Relaxed crystal structures

CePd2Ge2 (I4/mmm), relaxed in r2SCAN:
{"group": "I4/mmm", "cell": {"a": 4.348, "c": 10.078}, "sites": [["Ce", "2a", 0, 0, 0], ["Pd", "4d", 0, 0.5, 0.25], ["Ge", "4e", 0, 0, 0.3775]]}
